Relaxed structures: P31c Si3N4(10-10) on P63/mmc AgCoO2(10-14)

2 cells of Si3N4(10-10) on 2 of AgCoO2(10-14), with [0001] along [1-210]; the film is strained by +1.6% and +1.6% in the plane and −1.0% along its normal. The learned potential PET-MAD placed the film on the substrate, for up to three pairs of terminations. DFT then relaxed up to 6 Å on each side of the interface, with the rest of the substrate held and the rest of the film rigid, and the same atoms of each slab alone.

The strained slab of P31c Si3N4(10-10) alone (96 N and 72 Si atoms), relaxed in r2SCAN+rVV10:
168
Lattice="5.7059 0 0 0 15.7335 0 0 0 33.6" pbc="T T F"
N 2.937 1.087 6.736
N 2.937 8.954 6.736
N 4.583 3.521 6.875
N 4.583 11.388 6.876
N 4.105 6.315 7.068
N 4.105 14.182 7.068
Si 3.957 2.147 7.406
Si 3.082 7.481 7.436
Si 3.957 10.014 7.406
Si 3.082 15.348 7.436
Si 4.302 4.861 7.8
Si 4.302 12.728 7.801
Si 1.352 3.941 8.898
Si 1.352 11.807 8.899
N 2.802 4.742 8.97
N 5.653 4.859 8.983
N 2.263 7.491 8.984
N 2.802 12.608 8.971
N 5.653 12.726 8.984
N 2.263 15.358 8.985
N 4.033 1.849 9.159
N 4.033 9.716 9.159
N 1.183 2.349 9.425
N 1.183 10.215 9.425
Si 2.505 1.192 9.673
Si 2.505 9.059 9.673
Si 2.545 6.133 10.026
Si 2.545 13.999 10.026
Si 5.309 2.21 10.252
Si 5.309 10.077 10.252
Si 5.368 5.215 10.646
Si 5.368 13.082 10.646
N 4.068 6.343 10.89
N 4.068 14.21 10.89
N 1.232 5.822 11.179
N 1.232 13.689 11.179
N 5.083 3.602 11.271
N 5.083 11.469 11.271
N 2.702 0.844 11.368
N 5.553 0.93 11.408
N 2.702 8.711 11.368
N 5.553 8.797 11.408
Si 4.158 7.836 11.784
Si 4.158 15.703 11.784
Si 1.307 0.98 12.372
Si 1.307 8.847 12.372
Si 1.329 5.867 12.919
Si 1.329 13.734 12.919
Si 5.392 3.361 12.956
Si 5.392 11.228 12.956
N 1.233 2.539 13.176
N 1.233 10.406 13.176
N 2.738 5.028 13.493
N 5.589 5.032 13.463
N 1.331 7.509 13.48
N 4.187 7.51 13.48
N 2.738 12.895 13.493
N 5.589 12.898 13.463
N 1.331 15.376 13.48
N 4.187 15.377 13.48
N 4.085 2.54 13.783
N 4.085 10.407 13.783
Si 2.538 3.361 14.005
Si 4.179 5.867 14.038
Si 2.538 11.228 14.005
Si 4.179 13.734 14.038
Si 4.178 0.981 14.589
Si 4.178 8.848 14.589
Si 1.331 7.836 15.177
Si 1.331 15.703 15.177
N 2.727 0.926 15.564
N 5.588 0.864 15.582
N 5.588 8.73 15.582
N 2.727 8.793 15.564
N 2.221 3.591 15.692
N 2.221 11.458 15.692
N 4.069 5.808 15.775
N 4.069 13.674 15.775
N 1.228 6.342 16.08
N 1.228 14.208 16.08
Si 2.522 5.183 16.332
Si 2.522 13.05 16.332
Si 2.52 2.219 16.717
Si 2.52 10.086 16.717
Si 5.374 6.152 16.884
Si 5.374 14.019 16.884
Si 5.374 1.249 17.268
Si 5.374 9.116 17.268
N 4.08 2.409 17.52
N 4.08 10.276 17.52
N 1.215 1.873 17.825
N 1.215 9.74 17.825
N 5.076 7.524 17.911
N 5.076 15.391 17.911
N 2.737 4.798 18.018
N 5.583 4.857 18.036
N 2.737 12.665 18.018
N 5.583 12.724 18.036
Si 4.187 3.903 18.423
Si 4.187 11.769 18.423
Si 1.327 4.913 19.012
Si 1.327 12.78 19.012
Si 1.329 1.934 19.561
Si 5.392 7.294 19.598
Si 1.329 9.801 19.561
Si 5.392 15.161 19.598
N 1.233 6.473 19.818
N 1.233 14.339 19.818
N 2.738 1.094 20.134
N 5.589 1.098 20.104
N 1.331 3.576 20.122
N 4.187 3.577 20.122
N 2.738 8.961 20.134
N 5.589 8.965 20.104
N 1.331 11.443 20.122
N 4.187 11.443 20.122
N 4.085 6.473 20.425
N 4.085 14.34 20.425
Si 2.538 7.295 20.647
Si 2.538 15.161 20.647
Si 4.179 1.934 20.68
Si 4.179 9.801 20.68
Si 4.178 4.915 21.231
Si 4.178 12.781 21.231
Si 1.317 3.904 21.807
Si 1.317 11.771 21.807
N 5.569 4.779 22.235
N 2.712 4.859 22.195
N 5.569 12.646 22.235
N 2.712 12.726 22.195
N 2.225 7.536 22.334
N 2.225 15.403 22.334
N 4.085 1.883 22.426
N 4.085 9.749 22.426
N 1.223 2.414 22.705
N 1.223 10.281 22.705
Si 2.513 1.284 22.953
Si 2.513 9.15 22.953
Si 2.461 6.137 23.341
Si 2.461 14.004 23.341
Si 5.409 2.203 23.564
Si 5.409 10.07 23.564
Si 5.369 5.127 23.923
Si 5.369 12.994 23.923
N 4.046 6.289 24.166
N 4.046 14.156 24.166
N 1.192 5.779 24.436
N 1.192 13.646 24.436
N 5.663 0.807 24.619
N 2.799 0.927 24.616
N 5.118 3.558 24.607
N 5.663 8.674 24.619
N 2.799 8.793 24.616
N 5.118 11.425 24.607
Si 4.209 0.016 24.667
Si 4.209 7.883 24.667
Si 1.45 0.925 25.808
Si 1.45 8.792 25.808
Si 0.222 3.546 26.165
Si 1.106 6.076 26.185
Si 0.222 11.413 26.165
Si 1.106 13.943 26.185
N 1.259 2.386 26.528
N 1.259 10.253 26.528
N 1.73 7.448 26.725
N 1.73 15.315 26.725
N 0.067 5.027 26.852
N 0.067 12.894 26.852
